Relaxed crystal structures

Hg3CdS4 (P-43m), relaxed in r2SCAN+rVV10:
{"group": "P-43m", "cell": {"a": 5.883}, "sites": [["Cd", "1a", 0, 0, 0], ["Hg", "3c", 0, 0.5, 0.5], ["S", "4e", 0.2485, 0.2485, 0.2485]]}
